Relaxed structures from a DFT study of TaCl3 adsorbed on N-terminated ε-TaN(10-11)

They can include metastable forms and reference structures, such as a clean host or a free molecule. Learned potentials proposed many of the starting structures, and made any amorphous part.

A slab (Cl3N48Ta49), relaxed in rev-vdW-DF2 with the first 56 atoms held:
100
Lattice="10.7408 0 0 0 10.4199 0 0 0 25" pbc="T T F"
N 3.712 1.023 6
N 9.083 3.628 6
N 3.712 6.233 6
N 9.083 8.838 6
Ta 5.541 0 6.553
Ta 0.17 2.605 6.553
Ta 5.541 5.21 6.553
Ta 0.17 7.815 6.553
Ta 2.224 0 6.961
N 7.594 0.559 6.961
Ta 7.594 2.605 6.961
N 2.224 3.164 6.961
Ta 2.224 5.21 6.961
N 7.594 5.769 6.961
Ta 7.594 7.815 6.961
N 2.224 8.374 6.961
Ta 9.648 0 7.369
Ta 4.277 2.605 7.369
Ta 9.648 5.21 7.369
Ta 4.277 7.815 7.369
N 0.735 1.023 7.922
N 6.106 3.628 7.922
N 0.735 6.233 7.922
N 6.106 8.838 7.922
N 5.292 1.023 8.447
N 10.662 3.628 8.447
N 5.292 6.233 8.447
N 10.662 8.838 8.447
Ta 7.12 0 9
Ta 1.75 2.605 9
Ta 7.12 5.21 9
Ta 1.75 7.815 9
Ta 3.803 0 9.408
N 9.174 0.559 9.408
Ta 9.174 2.605 9.408
N 3.803 3.164 9.408
Ta 3.803 5.21 9.408
N 9.174 5.769 9.408
Ta 9.174 7.815 9.408
N 3.803 8.374 9.408
Ta 0.486 0 9.816
Ta 5.857 2.605 9.816
Ta 0.486 5.21 9.816
Ta 5.857 7.815 9.816
N 2.315 1.023 10.369
N 7.685 3.628 10.369
N 2.315 6.233 10.369
N 7.685 8.838 10.369
N 6.872 1.023 10.894
N 1.501 3.628 10.894
N 6.872 6.233 10.894
N 1.501 8.838 10.894
Ta 8.7 0 11.447
Ta 3.33 2.605 11.447
Ta 8.7 5.21 11.447
Ta 3.33 7.815 11.447
N 5.378 3.153 11.847
Ta 5.397 10.396 11.848
N 0.014 0.557 11.851
Ta 0.027 2.593 11.852
Ta 5.379 5.198 11.857
N 0.009 5.76 11.866
Ta 0.024 7.801 11.859
N 5.387 8.355 11.858
Ta 7.429 2.602 12.257
Ta 2.058 5.21 12.305
Ta 7.443 7.82 12.26
Ta 2.074 10.419 12.261
N 3.916 1.008 12.786
N 9.271 3.622 12.79
N 3.881 6.225 12.819
N 9.276 8.846 12.783
N 8.419 1.012 13.318
N 3.065 3.598 13.34
N 3.049 8.819 13.321
N 8.405 6.221 13.388
Ta 10.338 0.016 13.929
Ta 4.984 2.585 13.921
Ta 10.276 5.204 13.907
Ta 4.988 7.8 13.924
Ta 6.85 5.164 14.24
Ta 6.884 0.005 14.266
N 1.655 0.56 14.328
Ta 1.564 2.571 14.299
N 6.998 3.147 14.335
Ta 1.505 7.872 14.279
N 6.986 8.415 14.312
N 1.577 5.835 14.467
Ta 3.725 0.027 14.597
Ta 9.077 2.606 14.575
Ta 9.041 7.932 14.624
Ta 3.709 5.16 14.696
N 5.43 6.184 15.109
N 5.378 0.959 15.161
N 0.021 8.828 15.152
N 10.722 3.56 15.267
Ta 1.205 4.724 16.291
Cl 9.623 6.146 16.329
Cl 3.403 5.362 17.166
Cl 0.67 3.988 18.446

A slab (Cl3N48Ta49), relaxed in rev-vdW-DF2 with the first 56 atoms held:
100
Lattice="10.7408 0 0 0 10.4199 0 0 0 25" pbc="T T F"
N 3.712 1.023 6
N 9.083 3.628 6
N 3.712 6.233 6
N 9.083 8.838 6
Ta 5.541 0 6.553
Ta 0.17 2.605 6.553
Ta 5.541 5.21 6.553
Ta 0.17 7.815 6.553
Ta 2.224 0 6.961
N 7.594 0.559 6.961
Ta 7.594 2.605 6.961
N 2.224 3.164 6.961
Ta 2.224 5.21 6.961
N 7.594 5.769 6.961
Ta 7.594 7.815 6.961
N 2.224 8.374 6.961
Ta 9.648 0 7.369
Ta 4.277 2.605 7.369
Ta 9.648 5.21 7.369
Ta 4.277 7.815 7.369
N 0.735 1.023 7.922
N 6.106 3.628 7.922
N 0.735 6.233 7.922
N 6.106 8.838 7.922
N 5.292 1.023 8.447
N 10.662 3.628 8.447
N 5.292 6.233 8.447
N 10.662 8.838 8.447
Ta 7.12 0 9
Ta 1.75 2.605 9
Ta 7.12 5.21 9
Ta 1.75 7.815 9
Ta 3.803 0 9.408
N 9.174 0.559 9.408
Ta 9.174 2.605 9.408
N 3.803 3.164 9.408
Ta 3.803 5.21 9.408
N 9.174 5.769 9.408
Ta 9.174 7.815 9.408
N 3.803 8.374 9.408
Ta 0.486 0 9.816
Ta 5.857 2.605 9.816
Ta 0.486 5.21 9.816
Ta 5.857 7.815 9.816
N 2.315 1.023 10.369
N 7.685 3.628 10.369
N 2.315 6.233 10.369
N 7.685 8.838 10.369
N 6.872 1.023 10.894
N 1.501 3.628 10.894
N 6.872 6.233 10.894
N 1.501 8.838 10.894
Ta 8.7 0 11.447
Ta 3.33 2.605 11.447
Ta 8.7 5.21 11.447
Ta 3.33 7.815 11.447
Ta 0.027 2.581 11.848
N 0.008 5.758 11.847
N 0.017 0.54 11.858
N 5.384 3.162 11.851
Ta 5.397 5.198 11.852
Ta 0.009 7.803 11.858
N 5.38 8.365 11.866
Ta 5.395 10.406 11.859
Ta 2.072 0.005 12.26
Ta 7.445 2.604 12.261
Ta 2.058 5.207 12.256
Ta 7.429 7.815 12.305
N 3.905 1.03 12.783
N 9.286 3.612 12.786
N 3.9 6.227 12.791
N 9.252 8.83 12.819
N 8.419 1.004 13.321
N 3.048 3.616 13.318
N 8.435 6.203 13.34
N 3.035 8.825 13.388
Ta 4.968 2.621 13.929
Ta 10.354 5.19 13.921
Ta 4.906 7.81 13.907
Ta 10.359 10.405 13.924
Ta 1.48 7.769 14.24
Ta 6.876 0.057 14.279
N 1.616 0.6 14.312
Ta 1.513 2.61 14.266
N 7.025 3.165 14.328
Ta 6.934 5.176 14.299
N 1.628 5.753 14.335
N 6.947 8.44 14.469
Ta 3.672 0.117 14.625
Ta 9.096 2.632 14.597
Ta 3.706 5.211 14.575
Ta 9.08 7.766 14.696
N 0.06 8.789 15.109
N 5.392 1.014 15.153
N 0.008 3.564 15.161
N 5.351 6.165 15.265
Ta 6.576 7.327 16.292
Cl 4.259 8.752 16.334
Cl 8.774 7.965 17.167
Cl 6.045 6.568 18.439

A slab (Cl3N48Ta49), relaxed in rev-vdW-DF2 with the first 56 atoms held:
100
Lattice="10.7408 0 0 0 10.4199 0 0 0 25" pbc="T T F"
N 3.712 1.023 6
N 9.083 3.628 6
N 3.712 6.233 6
N 9.083 8.838 6
Ta 5.541 0 6.553
Ta 0.17 2.605 6.553
Ta 5.541 5.21 6.553
Ta 0.17 7.815 6.553
Ta 2.224 0 6.961
N 7.594 0.559 6.961
Ta 7.594 2.605 6.961
N 2.224 3.164 6.961
Ta 2.224 5.21 6.961
N 7.594 5.769 6.961
Ta 7.594 7.815 6.961
N 2.224 8.374 6.961
Ta 9.648 0 7.369
Ta 4.277 2.605 7.369
Ta 9.648 5.21 7.369
Ta 4.277 7.815 7.369
N 0.735 1.023 7.922
N 6.106 3.628 7.922
N 0.735 6.233 7.922
N 6.106 8.838 7.922
N 5.292 1.023 8.447
N 10.662 3.628 8.447
N 5.292 6.233 8.447
N 10.662 8.838 8.447
Ta 7.12 0 9
Ta 1.75 2.605 9
Ta 7.12 5.21 9
Ta 1.75 7.815 9
Ta 3.803 0 9.408
N 9.174 0.559 9.408
Ta 9.174 2.605 9.408
N 3.803 3.164 9.408
Ta 3.803 5.21 9.408
N 9.174 5.769 9.408
Ta 9.174 7.815 9.408
N 3.803 8.374 9.408
Ta 0.486 0 9.816
Ta 5.857 2.605 9.816
Ta 0.486 5.21 9.816
Ta 5.857 7.815 9.816
N 2.315 1.023 10.369
N 7.685 3.628 10.369
N 2.315 6.233 10.369
N 7.685 8.838 10.369
N 6.872 1.023 10.894
N 1.501 3.628 10.894
N 6.872 6.233 10.894
N 1.501 8.838 10.894
Ta 8.7 0 11.447
Ta 3.33 2.605 11.447
Ta 8.7 5.21 11.447
Ta 3.33 7.815 11.447
N 0.007 0.548 11.847
Ta 0.027 7.791 11.848
Ta 0.009 2.593 11.857
N 5.379 3.155 11.866
Ta 5.395 5.196 11.859
N 0.016 5.75 11.857
N 5.384 8.372 11.851
Ta 5.397 10.408 11.852
Ta 7.429 2.605 12.305
Ta 2.072 5.215 12.26
Ta 7.444 7.814 12.261
Ta 2.058 10.416 12.256
N 3.9 1.017 12.791
N 9.252 3.62 12.82
N 3.905 6.241 12.783
N 9.286 8.823 12.786
N 8.435 0.994 13.34
N 8.419 6.215 13.321
N 3.048 8.826 13.317
N 3.035 3.615 13.388
Ta 4.905 2.6 13.907
Ta 10.359 5.196 13.924
Ta 4.968 7.831 13.929
Ta 10.354 10.4 13.921
Ta 1.48 2.559 14.24
N 1.628 0.542 14.335
Ta 6.875 5.268 14.279
N 1.616 5.811 14.312
Ta 1.513 7.82 14.266
N 7.025 8.375 14.328
Ta 6.936 10.386 14.3
N 6.947 3.231 14.468
Ta 3.706 0.001 14.575
Ta 3.672 5.327 14.624
Ta 9.096 7.842 14.597
Ta 9.079 2.557 14.697
N 0.06 3.579 15.109
N 5.392 6.224 15.153
N 0.008 8.774 15.161
N 5.351 0.955 15.266
Ta 6.576 2.118 16.291
Cl 4.258 3.542 16.333
Cl 8.767 2.782 17.165
Cl 6.048 1.369 18.442

A slab (Cl3N48Ta49), relaxed in rev-vdW-DF2 with the first 56 atoms held:
100
Lattice="10.7408 0 0 0 10.4199 0 0 0 25" pbc="T T F"
N 3.712 1.023 6
N 9.083 3.628 6
N 3.712 6.233 6
N 9.083 8.838 6
Ta 5.541 0 6.553
Ta 0.17 2.605 6.553
Ta 5.541 5.21 6.553
Ta 0.17 7.815 6.553
Ta 2.224 0 6.961
N 7.594 0.559 6.961
Ta 7.594 2.605 6.961
N 2.224 3.164 6.961
Ta 2.224 5.21 6.961
N 7.594 5.769 6.961
Ta 7.594 7.815 6.961
N 2.224 8.374 6.961
Ta 9.648 0 7.369
Ta 4.277 2.605 7.369
Ta 9.648 5.21 7.369
Ta 4.277 7.815 7.369
N 0.735 1.023 7.922
N 6.106 3.628 7.922
N 0.735 6.233 7.922
N 6.106 8.838 7.922
N 5.292 1.023 8.447
N 10.662 3.628 8.447
N 5.292 6.233 8.447
N 10.662 8.838 8.447
Ta 7.12 0 9
Ta 1.75 2.605 9
Ta 7.12 5.21 9
Ta 1.75 7.815 9
Ta 3.803 0 9.408
N 9.174 0.559 9.408
Ta 9.174 2.605 9.408
N 3.803 3.164 9.408
Ta 3.803 5.21 9.408
N 9.174 5.769 9.408
Ta 9.174 7.815 9.408
N 3.803 8.374 9.408
Ta 0.486 0 9.816
Ta 5.857 2.605 9.816
Ta 0.486 5.21 9.816
Ta 5.857 7.815 9.816
N 2.315 1.023 10.369
N 7.685 3.628 10.369
N 2.315 6.233 10.369
N 7.685 8.838 10.369
N 6.872 1.023 10.894
N 1.501 3.628 10.894
N 6.872 6.233 10.894
N 1.501 8.838 10.894
Ta 8.7 0 11.447
Ta 3.33 2.605 11.447
Ta 8.7 5.21 11.447
Ta 3.33 7.815 11.447
N 0.015 5.784 11.815
Ta 5.39 10.409 11.848
N 0.01 0.554 11.863
Ta 0.021 2.594 11.865
N 5.381 3.155 11.854
Ta 5.393 5.197 11.852
Ta 0.017 7.813 11.86
N 5.388 8.367 11.864
Ta 7.44 2.603 12.266
Ta 2.067 5.201 12.253
Ta 7.445 7.824 12.277
Ta 2.067 10.415 12.262
N 3.898 1.016 12.787
N 9.27 3.628 12.821
N 3.908 6.229 12.793
N 9.264 8.842 12.817
N 3.035 3.591 13.342
N 3.042 8.812 13.335
N 8.414 1.006 13.364
N 8.409 6.212 13.357
Ta 4.952 2.618 13.927
Ta 10.337 5.227 13.89
Ta 4.986 7.834 13.94
Ta 10.347 10.418 13.939
Ta 6.85 0.01 14.271
N 1.629 0.581 14.315
Ta 1.487 2.589 14.276
N 6.959 3.186 14.276
Ta 6.858 5.187 14.284
N 1.635 5.78 14.271
Ta 1.51 7.796 14.271
N 6.989 8.432 14.301
Ta 3.715 0.036 14.595
Ta 3.714 5.243 14.595
Ta 9.022 2.623 14.653
Ta 9.091 7.798 14.666
N 0.017 8.775 15.149
N 5.356 0.99 15.16
N 5.356 6.18 15.15
N 0.058 3.607 15.322
Ta 9.924 4.971 16.515
Cl 8.209 6.748 16.847
Cl 8.469 3.084 17.095
Cl 1.039 5.916 17.511

A slab (Cl3N48Ta49), relaxed in rev-vdW-DF2 with the first 56 atoms held:
100
Lattice="10.7408 0 0 0 10.4199 0 0 0 25" pbc="T T F"
N 3.712 1.023 6
N 9.083 3.628 6
N 3.712 6.233 6
N 9.083 8.838 6
Ta 5.541 0 6.553
Ta 0.17 2.605 6.553
Ta 5.541 5.21 6.553
Ta 0.17 7.815 6.553
Ta 2.224 0 6.961
N 7.594 0.559 6.961
Ta 7.594 2.605 6.961
N 2.224 3.164 6.961
Ta 2.224 5.21 6.961
N 7.594 5.769 6.961
Ta 7.594 7.815 6.961
N 2.224 8.374 6.961
Ta 9.648 0 7.369
Ta 4.277 2.605 7.369
Ta 9.648 5.21 7.369
Ta 4.277 7.815 7.369
N 0.735 1.023 7.922
N 6.106 3.628 7.922
N 0.735 6.233 7.922
N 6.106 8.838 7.922
N 5.292 1.023 8.447
N 10.662 3.628 8.447
N 5.292 6.233 8.447
N 10.662 8.838 8.447
Ta 7.12 0 9
Ta 1.75 2.605 9
Ta 7.12 5.21 9
Ta 1.75 7.815 9
Ta 3.803 0 9.408
N 9.174 0.559 9.408
Ta 9.174 2.605 9.408
N 3.803 3.164 9.408
Ta 3.803 5.21 9.408
N 9.174 5.769 9.408
Ta 9.174 7.815 9.408
N 3.803 8.374 9.408
Ta 0.486 0 9.816
Ta 5.857 2.605 9.816
Ta 0.486 5.21 9.816
Ta 5.857 7.815 9.816
N 2.315 1.023 10.369
N 7.685 3.628 10.369
N 2.315 6.233 10.369
N 7.685 8.838 10.369
N 6.872 1.023 10.894
N 1.501 3.628 10.894
N 6.872 6.233 10.894
N 1.501 8.838 10.894
Ta 8.7 0 11.447
Ta 3.33 2.605 11.447
Ta 8.7 5.21 11.447
Ta 3.33 7.815 11.447
N 0.005 5.759 11.843
N 5.388 8.395 11.8
Ta 5.391 0.01 11.86
N 0.021 0.545 11.858
Ta 0.027 2.584 11.851
N 5.388 3.16 11.856
Ta 5.397 5.2 11.862
Ta 0.015 7.805 11.861
Ta 2.079 0.006 12.283
Ta 7.442 2.6 12.276
Ta 2.057 5.196 12.262
Ta 7.44 7.807 12.275
N 3.891 1.026 12.819
N 9.279 3.622 12.785
N 3.873 6.219 12.768
N 9.267 8.837 12.805
N 8.44 0.992 13.372
N 3.054 3.62 13.352
N 8.419 6.182 13.38
N 3.052 8.816 13.361
Ta 4.919 7.816 13.797
Ta 10.386 0.011 13.92
Ta 4.981 2.643 13.929
Ta 10.363 5.215 13.91
Ta 1.485 7.788 14.249
Ta 6.84 0.026 14.33
N 1.656 0.591 14.329
Ta 1.499 2.603 14.275
N 7.017 3.217 14.319
Ta 6.844 5.2 14.323
N 1.639 5.775 14.33
N 7 8.376 14.317
Ta 9.118 2.624 14.583
Ta 3.724 5.297 14.593
Ta 9.119 7.791 14.667
Ta 3.773 10.418 14.662
N 5.367 1.074 15.146
N 0.008 3.6 15.16
N 0.012 8.784 15.16
N 5.351 6.327 15.333
Ta 6.006 8.145 16.136
Cl 8.027 6.49 16.618
Cl 7.697 9.881 16.8
Cl 4.147 9.325 17.173
